Relaxed point defects in GdMg3 (Fm-3m)

Each is one defect in a periodic cell, named by the atoms that it adds and removes. Nearby atoms may have rearranged, and its site needn't be the most stable one. Unless it was free, the lattice is the bulk crystal's, which may come from another functional.

One interstitial H atom (Gd2HMg6), relaxed in r2SCAN with the lattice free:
9
Lattice="-0.0518 -3.7498 -3.648 -3.6998 0 -3.6998 7.2593 7.4633 0.1404" pbc="T T T"
Mg -1.881 -2.099 -5.515
H -1.885 -0.019 -5.511
Mg 1.733 1.895 -5.43
Gd -3.537 -0.031 -3.859
Mg -0.035 -0.019 -3.661
Mg 3.594 3.712 -3.591
Gd 3.466 -0.007 -3.463
Mg 1.81 2.061 -1.807
Mg 5.455 5.53 -1.752
